Relaxed crystal structures

Nb7W (I4/mmm), relaxed in r2SCAN:
{"group": "I4/mmm", "cell": {"a": 4.641, "c": 13.149}, "sites": [["Nb", "2a", 0, 0, 0], ["Nb", "4e", 0, 0, 0.2511], ["Nb", "8g", 0, 0.5, 0.1226], ["W", "2b", 0, 0, 0.5]]}
